Relaxed structures: Pnma CuSbS2(001) on F-43m GaP(100)

4 cells of CuSbS2(001) on 6 of GaP(100), with [010] along [01-1]; the film is strained by +2.0% and −4.6% in the plane and +0.5% along its normal. The learned potential PET-MAD placed the film on the substrate, for up to three pairs of terminations. DFT then relaxed up to 6 Å on each side of the interface, with the rest of the substrate held and the rest of the film rigid, and the same atoms of each slab alone.

The interface (32 Cu, 42 Ga, 42 P, 64 S and 32 Sb atoms), relaxed in r2SCAN+rVV10:
212
Lattice="0 7.6854 0 -11.5282 -3.8427 0 0 0 60.48" pbc="T T F"
Ga -9.606 -1.92 7.205
Ga -5.764 1.923 7.205
Ga -1.921 5.766 7.205
P -5.759 -0.251 7.336
P -9.603 0.254 7.336
P -1.918 0.254 7.336
P -9.601 3.591 7.336
P -1.916 3.591 7.336
P -5.761 4.096 7.336
Ga -11.525 -0.002 8.783
Ga -7.68 -0.001 8.782
Ga -3.84 -0.002 8.783
Ga -11.523 3.842 8.782
Ga -7.683 3.841 8.783
Ga -3.838 3.842 8.782
P -11.521 -1.923 10.168
P -7.687 -1.923 10.166
P -7.679 1.92 10.168
P -3.845 1.92 10.166
P -3.836 5.762 10.168
P -0.002 5.763 10.166
Ga -9.602 -1.922 11.522
Ga -5.763 -1.921 11.515
Ga -9.605 1.922 11.515
Ga -5.759 1.921 11.522
Ga -1.92 1.922 11.515
Ga -1.917 5.763 11.522
P -9.607 0 12.875
P -5.764 0 12.875
P -1.921 0 12.875
P -9.607 3.843 12.875
P -5.764 3.843 12.875
P -1.921 3.843 12.875
Ga -7.685 0 14.234
Ga -3.843 0 14.234
Ga 0 0 14.234
Ga -7.685 3.843 14.234
Ga -3.843 3.843 14.234
Ga 0 3.843 14.234
P -7.685 -1.921 15.593
P -7.685 1.921 15.593
P -3.843 1.921 15.593
P 0 1.921 15.593
P -3.843 5.764 15.593
P 0 5.764 15.593
Ga -9.607 -1.921 16.951
Ga -5.764 -1.921 16.951
Ga -9.607 1.921 16.951
Ga -5.764 1.921 16.951
Ga -1.921 1.921 16.951
Ga -1.921 5.764 16.951
P -9.607 0 18.31
P -5.764 0 18.31
P -1.921 0 18.31
P -9.607 3.843 18.31
P -5.764 3.843 18.31
P -1.921 3.843 18.31
Ga -7.688 0.003 19.649
Ga -7.687 3.841 19.643
Ga -3.833 0.005 19.683
Ga -0.009 0.002 19.684
Ga -3.835 3.844 19.682
Ga -0.009 3.842 19.688
P -7.699 -1.925 20.978
P -7.699 1.927 20.99
P -3.816 5.767 21.049
P -3.823 1.926 21.057
P -0.039 1.918 21.059
P -0.026 5.769 21.057
Ga -9.604 -1.913 22.346
Ga -5.787 -1.917 22.322
Ga -5.789 1.919 22.34
Ga -9.601 1.928 22.365
Ga -1.934 1.93 22.496
Ga -1.921 5.762 22.481
P -9.469 -0.004 23.706
P -5.968 -0.004 23.684
P -9.715 3.86 23.732
P -5.674 3.852 23.691
P -1.816 -0.001 23.909
P -2.015 3.854 23.902
Ga -3.938 -0.13 24.682
Ga -7.684 3.884 24.715
Ga -11.454 0.044 24.81
Cu -11.466 -3.748 25.116
Cu -7.721 -0.034 25.054
Cu -3.911 3.78 25.061
S -4.93 1.888 26.216
S -10.9 1.907 26.338
S -4.782 5.83 26.284
S -10.873 -1.791 26.394
Cu -8.687 1.839 26.922
S -7.791 3.896 27.04
S -7.752 -0.143 27.281
S -2.191 0.049 27.833
Sb -5.407 3.77 27.813
S -2.185 3.881 27.848
Sb -5.378 -0.004 27.96
Sb -11.413 -3.465 28.234
Sb -11.359 0.226 28.207
Sb -2.954 5.802 29.708
Sb -8.655 -1.84 29.786
Sb -3.009 1.961 29.777
Sb -8.711 1.972 29.865
S -6.31 -1.912 30.28
S -6.333 1.958 30.257
S -0.574 1.918 30.372
S -0.565 5.773 30.375
Cu -11.43 0.006 31.388
Cu -5.666 0.006 31.388
Cu -11.43 3.849 31.388
Cu -5.666 3.849 31.388
S -9.177 0.04 31.47
S -3.413 0.04 31.47
S -9.177 3.883 31.47
S -3.413 3.883 31.47
S -6.295 0.035 33.586
S -0.53 0.035 33.586
S -6.295 3.878 33.586
S -0.53 3.878 33.586
Cu -8.547 0.004 33.664
Cu -2.783 0.004 33.664
Cu -8.547 3.847 33.664
Cu -2.783 3.847 33.664
S -9.185 -1.913 34.749
S -9.185 1.93 34.749
S -3.421 1.929 34.749
S -3.421 5.772 34.749
Sb -5.806 -1.857 35.23
Sb -5.806 1.986 35.23
Sb -0.042 1.986 35.23
Sb -0.042 5.829 35.23
Sb -8.31 -0.071 37.069
Sb -2.546 -0.071 37.069
Sb -8.31 3.772 37.069
Sb -2.546 3.772 37.069
S -10.694 -0.014 37.548
S -4.929 -0.014 37.548
S -10.694 3.829 37.548
S -4.929 3.829 37.548
Cu -11.337 -1.93 38.632
Cu -11.337 1.913 38.632
Cu -5.573 1.913 38.632
Cu -5.573 5.755 38.632
S -7.823 -1.96 38.712
S -7.823 1.883 38.712
S -2.059 1.883 38.712
S -2.059 5.725 38.712
S -10.705 -1.96 40.827
S -10.705 1.883 40.827
S -4.941 1.883 40.827
S -4.941 5.726 40.827
Cu -8.455 -1.935 40.91
Cu -8.455 1.908 40.91
Cu -2.691 1.908 40.91
Cu -2.691 5.75 40.91
S -7.812 -0.017 41.992
S -2.048 -0.017 41.992
S -7.812 3.826 41.992
S -2.048 3.826 41.992
Sb -11.193 -0.069 42.47
Sb -5.429 -0.069 42.47
Sb -11.193 3.773 42.47
Sb -5.429 3.773 42.47
Sb -8.692 -1.849 44.31
Sb -8.692 1.994 44.31
Sb -2.928 1.994 44.31
Sb -2.928 5.836 44.31
S -6.306 -1.913 44.789
S -6.306 1.93 44.789
S -0.542 1.93 44.789
S -0.542 5.773 44.789
Cu -11.43 0.006 45.874
Cu -5.666 0.006 45.874
Cu -11.43 3.849 45.874
Cu -5.666 3.849 45.874
S -9.177 0.04 45.956
S -3.413 0.04 45.956
S -9.177 3.883 45.956
S -3.413 3.883 45.956
S -6.295 0.035 48.072
S -0.53 0.035 48.072
S -6.295 3.878 48.072
S -0.53 3.878 48.072
Cu -8.547 0.004 48.151
Cu -2.783 0.004 48.151
Cu -8.547 3.847 48.151
Cu -2.783 3.847 48.151
S -9.155 -1.91 49.222
S -9.155 1.932 49.222
S -3.391 1.932 49.222
S -3.391 5.775 49.222
Sb -5.77 -1.883 49.673
Sb -5.77 1.959 49.673
Sb -0.006 1.959 49.673
Sb -0.006 5.802 49.673
Sb -8.229 0.026 51.687
Sb -2.465 0.026 51.687
Sb -8.229 3.869 51.687
Sb -2.465 3.869 51.687
S -10.598 0.016 52.167
S -4.834 0.016 52.167
S -10.598 3.859 52.167
S -4.834 3.859 52.167
Cu -11.494 -1.906 52.697
Cu -5.73 -1.906 52.697
Cu -11.494 1.937 52.697
Cu -5.73 1.937 52.697
S -7.833 -1.896 53.338
S -7.833 1.947 53.338
S -2.069 1.947 53.338
S -2.069 5.789 53.338

The strained slab of Pnma CuSbS2(001) alone (32 Cu, 64 S and 32 Sb atoms), relaxed in r2SCAN+rVV10:
128
Lattice="0 7.6854 0 -11.5282 -3.8427 0 0 0 40.32" pbc="T T F"
S -10.845 -1.882 6.556
S -10.846 1.96 6.555
S -5.082 1.961 6.555
S -5.082 5.803 6.556
Cu -8.727 -1.888 7.191
Cu -8.727 1.955 7.187
Cu -2.963 1.955 7.188
Cu -2.963 5.797 7.191
S -7.857 0.035 7.761
S -2.093 0.035 7.76
S -7.857 3.876 7.761
S -2.093 3.877 7.761
Sb -11.237 0.041 8.203
Sb -5.473 0.041 8.203
Sb -11.237 3.884 8.202
Sb -5.473 3.884 8.203
Sb -8.737 -1.868 10.244
Sb -8.737 1.975 10.244
Sb -2.973 1.975 10.244
Sb -2.973 5.817 10.244
S -6.359 -1.894 10.671
S -6.359 1.948 10.671
S -0.595 1.948 10.67
S -0.595 5.791 10.671
Cu -11.521 -3.824 11.778
Cu -11.521 0.019 11.778
Cu -5.757 0.019 11.778
Cu -5.757 3.862 11.778
S -9.269 0.053 11.859
S -3.505 0.053 11.859
S -9.269 3.896 11.859
S -3.505 3.896 11.859
S -6.386 0.048 13.975
S -0.622 0.048 13.975
S -6.386 3.891 13.975
S -0.622 3.891 13.975
Cu -8.639 0.017 14.054
Cu -2.875 0.017 14.054
Cu -8.639 3.86 14.054
Cu -2.875 3.86 14.054
S -9.277 -1.9 15.138
S -9.277 1.943 15.138
S -3.513 1.943 15.138
S -3.513 5.785 15.138
Sb -5.897 -1.844 15.619
Sb -5.897 1.999 15.619
Sb -0.133 1.999 15.619
Sb -0.133 5.842 15.619
Sb -8.401 -0.058 17.458
Sb -2.637 -0.058 17.458
Sb -8.401 3.785 17.458
Sb -2.637 3.785 17.458
S -10.785 -0.001 17.938
S -5.021 -0.001 17.938
S -10.785 3.842 17.938
S -5.021 3.842 17.938
Cu -11.429 -1.917 19.021
Cu -11.429 1.926 19.021
Cu -5.665 1.926 19.021
Cu -5.665 5.769 19.021
S -7.915 -1.947 19.102
S -7.915 1.896 19.102
S -2.151 1.896 19.102
S -2.151 5.738 19.102
S -10.797 -1.947 21.217
S -10.797 1.896 21.217
S -5.033 1.896 21.217
S -5.033 5.739 21.217
Cu -8.546 -1.922 21.299
Cu -8.546 1.921 21.299
Cu -2.782 1.921 21.299
Cu -2.782 5.763 21.299
S -7.903 -0.004 22.381
S -2.139 -0.004 22.381
S -7.903 3.839 22.381
S -2.139 3.839 22.381
Sb -11.284 -0.056 22.86
Sb -5.52 -0.056 22.86
Sb -11.284 3.786 22.86
Sb -5.52 3.786 22.86
Sb -8.783 -1.836 24.7
Sb -8.783 2.007 24.7
Sb -3.019 2.007 24.7
Sb -3.019 5.849 24.7
S -6.397 -1.9 25.178
S -6.397 1.943 25.178
S -0.633 1.943 25.178
S -0.633 5.786 25.178
Cu -11.521 -3.824 26.264
Cu -11.521 0.019 26.264
Cu -5.757 0.019 26.264
S -9.269 0.053 26.345
S -3.505 0.053 26.345
S -9.269 3.896 26.345
Cu -5.757 3.862 26.264
S -3.505 3.896 26.345
Cu -8.639 0.017 28.54
S -6.386 0.048 28.461
Cu -2.875 0.017 28.54
S -0.622 0.048 28.461
Cu -8.639 3.86 28.54
S -6.386 3.891 28.461
Cu -2.875 3.86 28.54
S -0.622 3.891 28.461
S -9.246 -1.897 29.612
S -9.246 1.945 29.612
S -3.482 1.945 29.612
S -3.482 5.788 29.612
Sb -5.861 -1.87 30.063
Sb -5.861 1.972 30.063
Sb -0.097 1.972 30.063
Sb -0.097 5.815 30.063
Sb -8.321 0.039 32.077
Sb -2.557 0.039 32.077
Sb -8.321 3.882 32.077
Sb -2.557 3.882 32.077
S -10.69 0.029 32.557
S -4.926 0.029 32.557
S -10.69 3.872 32.557
S -4.926 3.872 32.557
Cu -5.822 -1.893 33.086
Cu -5.822 1.95 33.086
Cu -0.058 1.95 33.086
Cu -0.058 5.792 33.086
S -7.925 -1.883 33.727
S -7.925 1.96 33.727
S -2.161 1.96 33.727
S -2.161 5.802 33.727

The interface (32 Cu, 42 Ga, 42 P, 64 S and 32 Sb atoms), relaxed in r2SCAN+rVV10:
212
Lattice="0 7.6854 0 -11.5282 -3.8427 0 0 0 60.48" pbc="T T F"
Ga -9.606 -1.92 7.22
Ga -5.764 1.923 7.22
Ga -1.921 5.766 7.22
P -5.759 -0.251 7.351
P -9.603 0.254 7.35
P -1.918 0.254 7.35
P -9.601 3.591 7.351
P -1.916 3.591 7.351
P -5.761 4.096 7.35
Ga -11.525 -0.002 8.798
Ga -7.68 -0.001 8.797
Ga -3.84 -0.002 8.798
Ga -11.523 3.842 8.797
Ga -7.683 3.841 8.798
Ga -3.838 3.842 8.797
P -11.521 -1.923 10.182
P -7.687 -1.923 10.181
P -7.679 1.92 10.182
P -3.845 1.92 10.181
P -3.836 5.762 10.182
P -0.002 5.763 10.181
Ga -9.602 -1.922 11.537
Ga -5.763 -1.921 11.53
Ga -9.605 1.922 11.53
Ga -5.759 1.921 11.537
Ga -1.92 1.922 11.53
Ga -1.917 5.763 11.537
P -9.607 0 12.89
P -5.764 0 12.89
P -1.921 0 12.89
P -9.607 3.843 12.89
P -5.764 3.843 12.89
P -1.921 3.843 12.89
Ga -7.685 0 14.249
Ga -3.843 0 14.249
Ga 0 0 14.249
Ga -7.685 3.843 14.249
Ga -3.843 3.843 14.249
Ga 0 3.843 14.249
P -7.685 -1.921 15.608
P -7.685 1.921 15.608
P -3.843 1.921 15.608
P 0 1.921 15.608
P -3.843 5.764 15.608
P 0 5.764 15.608
Ga -9.607 -1.921 16.966
Ga -5.764 -1.921 16.966
Ga -9.607 1.921 16.966
Ga -5.764 1.921 16.966
Ga -1.921 1.921 16.966
Ga -1.921 5.764 16.966
P -9.607 0 18.325
P -5.764 0 18.325
P -1.921 0 18.325
P -9.607 3.843 18.325
P -5.764 3.843 18.325
P -1.921 3.843 18.325
Ga -11.524 0.013 19.638
Ga -11.527 -3.835 19.669
Ga -7.681 -0.003 19.71
Ga -3.856 0.007 19.698
Ga -7.67 3.842 19.709
Ga -3.852 3.839 19.705
P -11.507 -1.887 20.984
P -11.507 1.913 20.984
P -7.664 -1.925 21.091
P -7.622 1.921 21.079
P -3.866 1.915 21.094
P -3.904 5.774 21.061
Ga -1.875 2.058 22.344
Ga -1.919 5.7 22.299
Ga -9.631 -1.885 22.399
Ga -9.586 1.914 22.358
Ga -5.78 5.754 22.548
Ga -5.745 1.928 22.57
P -1.709 0.02 23.63
P -9.9 3.831 23.702
P -9.354 0.026 23.778
P -2.224 3.883 23.783
P -5.734 -0.013 24.026
P -5.804 3.857 23.989
Ga -0.02 3.896 24.216
Ga -3.575 -0.339 24.845
Ga -7.979 3.871 24.88
Sb -0.21 6.556 25.401
Cu -9.181 0.164 26.094
Sb -5.838 -1.863 26.416
Sb -5.691 1.992 26.377
S -8.283 -2.018 26.476
S -8.173 2.184 26.544
Sb -0.307 2.249 26.46
S -2.64 6.091 26.548
S -2.663 2.177 26.86
S -10.973 0.23 27.713
S -11.232 3.938 27.662
Cu -3.283 0.213 27.793
Cu -3.167 4.231 27.755
Cu -9.038 3.933 27.853
S -5.551 0.073 28.031
S -5.4 3.925 28.009
Cu -0.132 4.034 29.904
S -2.422 4.056 29.945
S -8.381 0.162 30
S -2.49 0.157 29.957
Cu -0.215 0.189 29.999
S -8.303 3.997 29.955
Cu -6.057 4.036 30.148
Cu -6.141 0.196 30.208
S -11.138 -1.732 31.136
S -5.374 -1.732 31.136
S -11.138 2.111 31.136
S -5.374 2.111 31.136
Sb -8.755 -1.784 31.615
Sb -8.755 2.059 31.615
Sb -2.991 2.059 31.615
Sb -2.991 5.901 31.615
Sb -6.254 0.279 33.455
Sb -0.49 0.279 33.455
Sb -6.254 4.122 33.455
Sb -0.49 4.122 33.455
S -9.632 0.215 33.934
S -3.868 0.215 33.934
S -9.632 4.058 33.934
S -3.868 4.058 33.934
Cu -8.992 -1.709 35.019
Cu -8.992 2.134 35.019
Cu -3.228 2.134 35.019
Cu -3.228 5.977 35.019
S -6.739 -1.675 35.101
S -6.739 2.168 35.101
S -0.975 2.168 35.101
S -0.975 6.011 35.101
S -9.621 -1.679 37.217
S -9.621 2.163 37.217
S -3.857 2.163 37.217
S -3.857 6.006 37.217
Cu -6.109 -1.71 37.295
Cu -6.109 2.132 37.295
Cu -0.345 2.132 37.295
Cu -0.345 5.975 37.295
S -6.747 0.215 38.38
S -0.983 0.215 38.38
S -6.747 4.058 38.38
S -0.983 4.058 38.38
Sb -9.132 0.271 38.861
Sb -3.368 0.271 38.861
Sb -9.132 4.114 38.861
Sb -3.368 4.114 38.861
Sb -5.872 -1.785 40.7
Sb -5.872 2.057 40.7
Sb -0.108 2.057 40.7
Sb -0.108 5.9 40.7
S -8.255 -1.728 41.179
S -8.255 2.114 41.179
S -2.491 2.114 41.179
S -2.491 5.957 41.179
S -11.15 -3.675 42.343
S -11.15 0.168 42.343
Cu -8.899 0.198 42.263
S -5.386 0.168 42.343
Cu -3.135 0.198 42.263
Cu -8.899 4.041 42.263
S -5.386 4.011 42.343
Cu -3.135 4.041 42.263
S -8.267 0.168 44.458
Cu -6.017 0.193 44.541
S -2.503 0.168 44.458
Cu -0.253 0.193 44.541
S -8.267 4.011 44.458
Cu -6.017 4.035 44.541
S -2.503 4.011 44.458
Cu -0.253 4.035 44.541
S -11.138 -1.732 45.623
S -5.374 -1.732 45.623
S -11.138 2.111 45.623
S -5.374 2.111 45.623
Sb -8.755 -1.784 46.102
Sb -8.755 2.059 46.102
Sb -2.991 2.059 46.102
Sb -2.991 5.901 46.102
Sb -6.254 0.279 47.941
Sb -0.49 0.279 47.941
Sb -6.254 4.122 47.941
Sb -0.49 4.122 47.941
S -9.632 0.215 48.42
S -3.868 0.215 48.42
S -9.632 4.058 48.42
S -3.868 4.058 48.42
Cu -8.992 -1.71 49.475
Cu -8.992 2.133 49.475
Cu -3.228 2.133 49.475
Cu -3.228 5.975 49.475
S -6.736 -1.669 49.569
S -6.736 2.173 49.569
S -0.972 2.173 49.569
S -0.972 6.016 49.569
S -9.651 -1.694 51.651
S -9.651 2.148 51.651
S -3.887 2.148 51.651
S -3.887 5.991 51.651
Cu -6.13 -1.704 51.771
Cu -6.13 2.139 51.771
Cu -0.366 2.139 51.771
Cu -0.366 5.982 51.771
S -6.715 0.219 52.836
S -0.951 0.219 52.836
S -6.715 4.062 52.836
S -0.951 4.062 52.836
Sb -9.038 0.227 53.224
Sb -3.274 0.227 53.224
Sb -9.038 4.069 53.224
Sb -3.274 4.069 53.224

The strained slab of Pnma CuSbS2(001) alone (32 Cu, 64 S and 32 Sb atoms), relaxed in r2SCAN+rVV10:
128
Lattice="0 7.6854 0 -11.5282 -3.8427 0 0 0 40.32" pbc="T T F"
Sb -5.976 -1.586 6.682
Sb -5.977 2.257 6.682
Sb -0.211 2.258 6.679
Sb -0.211 6.1 6.679
S -8.295 -1.585 7.096
S -8.295 2.258 7.095
S -2.53 2.259 7.095
S -2.53 6.101 7.096
S -11.109 -3.506 8.247
S -11.109 0.337 8.247
Cu -8.871 0.338 8.154
S -5.345 0.337 8.247
Cu -3.106 0.339 8.154
Cu -8.871 4.181 8.154
S -5.345 4.179 8.247
Cu -3.106 4.181 8.154
S -8.284 0.305 10.355
Cu -6.024 0.336 10.417
S -2.519 0.306 10.355
Cu -0.26 0.336 10.417
S -8.284 4.148 10.355
S -2.519 4.148 10.355
Cu -6.024 4.179 10.417
Cu -0.26 4.179 10.417
S -11.149 -1.587 11.517
S -5.385 -1.587 11.517
S -11.149 2.256 11.517
S -5.385 2.256 11.517
Sb -8.765 -1.639 11.996
Sb -8.765 2.203 11.996
Sb -3.002 2.203 11.996
Sb -3.002 6.046 11.996
Sb -6.264 0.424 13.835
Sb -0.5 0.424 13.835
Sb -6.264 4.266 13.835
Sb -0.5 4.266 13.835
S -9.643 0.36 14.314
S -3.878 0.36 14.314
S -9.643 4.203 14.314
S -3.878 4.203 14.314
Cu -9.002 -1.564 15.4
Cu -9.002 2.279 15.4
Cu -3.238 2.279 15.4
Cu -3.238 6.122 15.4
S -6.75 -1.53 15.481
S -6.75 2.313 15.481
S -0.986 2.313 15.481
S -0.986 6.155 15.481
S -9.631 -1.535 17.597
S -9.631 2.308 17.597
S -3.867 2.308 17.597
S -3.867 6.151 17.597
Cu -6.12 -1.566 17.676
Cu -6.12 2.277 17.676
Cu -0.356 2.277 17.676
Cu -0.356 6.12 17.676
S -6.758 0.359 18.76
S -0.994 0.36 18.76
S -6.758 4.202 18.76
S -0.994 4.202 18.76
Sb -9.143 0.416 19.241
Sb -3.378 0.416 19.241
Sb -9.143 4.259 19.241
Sb -3.378 4.259 19.241
Sb -5.883 -1.641 21.08
Sb -5.883 2.202 21.08
Sb -0.119 2.202 21.08
Sb -0.119 6.045 21.08
S -8.266 -1.584 21.56
S -8.266 2.259 21.56
S -2.502 2.259 21.56
S -2.502 6.102 21.56
Cu -8.91 0.343 22.643
Cu -3.146 0.343 22.643
Cu -8.91 4.186 22.643
Cu -3.146 4.186 22.643
S -11.16 -3.53 22.724
S -11.16 0.313 22.724
S -5.396 0.313 22.724
S -5.396 4.155 22.724
S -8.278 0.313 24.839
S -2.514 0.313 24.839
S -8.278 4.156 24.839
S -2.514 4.156 24.839
Cu -6.028 0.337 24.921
Cu -0.264 0.338 24.921
Cu -6.028 4.18 24.921
Cu -0.264 4.18 24.921
S -11.149 -1.587 26.003
S -5.385 -1.587 26.003
S -11.149 2.256 26.003
S -5.385 2.256 26.003
Sb -8.765 -1.639 26.482
Sb -8.765 2.203 26.482
Sb -3.002 2.203 26.482
Sb -3.002 6.046 26.482
Sb -6.264 0.424 28.322
Sb -0.5 0.424 28.322
Sb -6.264 4.266 28.322
Sb -0.5 4.266 28.322
S -9.643 0.36 28.8
S -3.878 0.36 28.8
S -9.643 4.203 28.8
S -3.878 4.203 28.8
Cu -9.003 -1.565 29.855
S -6.747 -1.525 29.949
Cu -9.003 2.277 29.855
S -6.747 2.318 29.949
Cu -3.239 2.277 29.855
S -0.983 2.318 29.949
Cu -3.239 6.12 29.855
S -0.983 6.161 29.949
S -9.662 -1.55 32.031
S -9.662 2.293 32.031
S -3.898 2.293 32.031
S -3.898 6.136 32.031
Cu -6.14 -1.559 32.152
Cu -6.14 2.284 32.152
Cu -0.376 2.284 32.152
Cu -0.376 6.127 32.152
S -6.725 0.364 33.216
S -0.961 0.364 33.216
S -6.725 4.206 33.216
S -0.961 4.206 33.216
Sb -9.049 0.371 33.605
Sb -3.284 0.371 33.605
Sb -9.049 4.214 33.605
Sb -3.284 4.214 33.605

The interface (32 Cu, 42 Ga, 42 P, 64 S and 32 Sb atoms), relaxed in r2SCAN+rVV10:
212
Lattice="0 7.6854 0 -11.5282 -3.8427 0 0 0 61.44" pbc="T T F"
P -5.761 -0.011 6.738
P -9.604 3.831 6.738
P -1.919 3.831 6.738
Ga -7.219 -0.002 8.431
Ga -4.31 -0.001 8.435
Ga -11.062 3.841 8.431
Ga -8.153 3.842 8.435
Ga -3.376 3.841 8.431
Ga -0.467 3.842 8.435
P -11.526 -1.923 9.713
P -7.686 -1.921 9.713
P -7.683 1.92 9.713
P -3.843 1.922 9.713
P -3.841 5.763 9.713
P 0 5.765 9.713
Ga -9.606 -1.896 11.093
Ga -9.606 1.894 11.091
Ga -5.763 1.947 11.093
Ga -1.92 1.894 11.091
Ga -5.763 5.737 11.091
Ga -1.92 5.79 11.093
P -5.765 -0.001 12.435
P -9.608 3.842 12.435
P -1.922 3.842 12.435
P -9.608 -0.001 12.462
P -1.922 -0.001 12.462
P -5.765 3.842 12.462
Ga -7.685 0 13.801
Ga -3.843 0 13.801
Ga 0 0 13.801
Ga -7.685 3.843 13.801
Ga -3.843 3.843 13.801
Ga 0 3.843 13.801
P -7.685 -1.921 15.16
P -7.685 1.921 15.16
P -3.843 1.921 15.16
P 0 1.921 15.16
P -3.843 5.764 15.16
P 0 5.764 15.16
Ga -9.607 -1.921 16.518
Ga -5.764 -1.921 16.518
Ga -9.607 1.921 16.518
Ga -5.764 1.921 16.518
Ga -1.921 1.921 16.518
Ga -1.921 5.764 16.518
P -9.607 0 17.877
P -5.764 0 17.877
P -1.921 0 17.877
P -9.607 3.843 17.877
P -5.764 3.843 17.877
P -1.921 3.843 17.877
Ga -7.685 0 19.235
Ga -3.843 0 19.235
Ga 0 0 19.235
Ga -7.685 3.843 19.235
Ga -3.843 3.843 19.235
Ga 0 3.843 19.235
P -3.842 5.77 20.548
P -11.518 -1.916 20.61
P -7.693 -1.912 20.588
P -11.473 1.917 20.605
P -7.686 1.911 20.61
P -3.9 1.92 20.595
Ga -5.744 -1.856 21.913
Ga -1.966 1.954 21.905
Ga -1.91 5.78 21.866
Ga -9.589 -1.96 21.999
Ga -9.565 1.853 22.033
Ga -5.805 1.944 22.033
P -1.99 -0.005 23.206
P -5.744 3.949 23.262
P -1.993 3.912 23.26
P -5.796 -0.005 23.367
P -9.445 3.773 23.401
P -9.55 -0.061 23.488
Ga -11.512 -3.549 24.321
Ga -0.102 3.276 24.41
Ga -7.584 -0.874 24.723
Ga -3.858 0.135 24.717
Ga -3.881 4.104 24.705
Ga -7.496 4.251 24.833
P -0.703 1.678 25.965
P -3.23 5.982 25.972
P -6.849 2.399 26.224
Sb -4.252 2.169 26.366
Sb -10.566 -1.063 27.674
S -6.996 -1.005 27.916
Sb -10.349 2.77 27.943
Sb -4.595 -1.305 28.072
S -7.251 2.811 28.23
S -1.298 2.99 28.526
S -1.149 6.787 28.538
Cu -7.532 0.783 29.229
Cu -7.584 4.899 29.175
S -9.84 -2.858 29.335
S -4.141 0.771 29.275
Cu -1.925 1.031 29.39
S -4.184 4.446 29.37
Cu -1.963 4.914 29.406
S -9.771 0.97 29.521
S -7.036 4.745 31.448
Cu -10.514 -2.911 31.508
S -6.99 0.873 31.491
Cu -4.71 0.884 31.458
S -1.248 0.906 31.517
S -1.257 4.749 31.528
Cu -4.763 4.794 31.522
Cu -10.54 0.939 31.593
S -9.909 -0.996 32.657
S -4.145 -0.996 32.657
S -9.909 2.846 32.657
S -4.145 2.846 32.657
Sb -7.526 -1.049 33.136
Sb -7.526 2.794 33.136
Sb -1.762 2.794 33.136
Sb -1.762 6.637 33.136
Sb -10.789 -2.828 34.975
Sb -10.789 1.014 34.975
Sb -5.025 1.014 34.975
Sb -5.025 4.857 34.975
S -8.403 0.951 35.454
S -2.639 0.951 35.454
S -8.403 4.793 35.454
S -2.639 4.793 35.454
Cu -7.763 -0.973 36.54
Cu -7.763 2.869 36.54
Cu -1.999 2.869 36.54
Cu -1.999 6.712 36.54
S -11.274 -0.939 36.621
S -5.51 -0.939 36.621
S -11.274 2.903 36.621
S -5.51 2.903 36.621
S -8.392 -0.944 38.737
S -8.392 2.899 38.737
S -2.628 2.899 38.737
S -2.628 6.742 38.737
Cu -10.644 -0.975 38.816
Cu -4.88 -0.975 38.816
Cu -10.644 2.868 38.816
Cu -4.88 2.868 38.816
S -11.282 -2.893 39.901
S -11.282 0.95 39.901
S -5.518 0.95 39.901
S -5.518 4.793 39.901
Sb -7.903 1.007 40.382
Sb -2.139 1.007 40.382
Sb -7.903 4.85 40.382
Sb -2.139 4.849 40.382
Sb -10.407 -1.05 42.22
Sb -4.643 -1.05 42.22
Sb -10.407 2.793 42.22
Sb -4.643 2.793 42.22
S -7.027 -0.993 42.7
S -7.027 2.85 42.7
S -1.262 2.85 42.7
S -1.262 6.692 42.7
Cu -7.67 0.934 43.783
Cu -1.906 0.933 43.783
Cu -7.67 4.776 43.783
Cu -1.906 4.776 43.783
S -9.921 -2.939 43.864
S -9.921 0.903 43.864
S -4.157 0.903 43.864
S -4.157 4.746 43.864
S -7.038 0.904 45.979
S -1.274 0.904 45.979
S -7.038 4.746 45.979
S -1.274 4.746 45.979
Cu -10.552 -2.915 46.061
Cu -10.552 0.928 46.061
Cu -4.788 0.928 46.061
Cu -4.788 4.771 46.061
S -9.909 -0.996 47.143
S -4.145 -0.996 47.143
S -9.909 2.846 47.143
S -4.145 2.846 47.143
Sb -7.526 -1.049 47.622
Sb -7.526 2.794 47.622
Sb -1.762 2.794 47.622
Sb -1.762 6.637 47.622
Sb -10.789 -2.828 49.462
Sb -10.789 1.014 49.462
Sb -5.025 1.014 49.462
Sb -5.025 4.857 49.462
S -8.403 0.951 49.941
S -2.639 0.951 49.941
S -8.403 4.793 49.941
S -2.639 4.793 49.941
Cu -7.763 -0.975 50.995
Cu -7.763 2.868 50.995
Cu -1.999 2.868 50.995
Cu -1.999 6.711 50.995
S -11.272 -0.934 51.089
S -5.507 -0.934 51.089
S -11.272 2.909 51.089
S -5.507 2.909 51.089
S -8.422 -0.959 53.172
S -8.422 2.884 53.172
S -2.658 2.884 53.172
S -2.658 6.727 53.172
Cu -10.665 -0.968 53.292
Cu -4.901 -0.968 53.292
Cu -10.665 2.874 53.292
Cu -4.901 2.874 53.292
S -11.25 -2.888 54.357
S -11.25 0.954 54.357
S -5.486 0.954 54.357
S -5.486 4.797 54.357
Sb -7.809 0.962 54.745
Sb -2.045 0.962 54.745
Sb -7.809 4.805 54.745
Sb -2.045 4.805 54.745
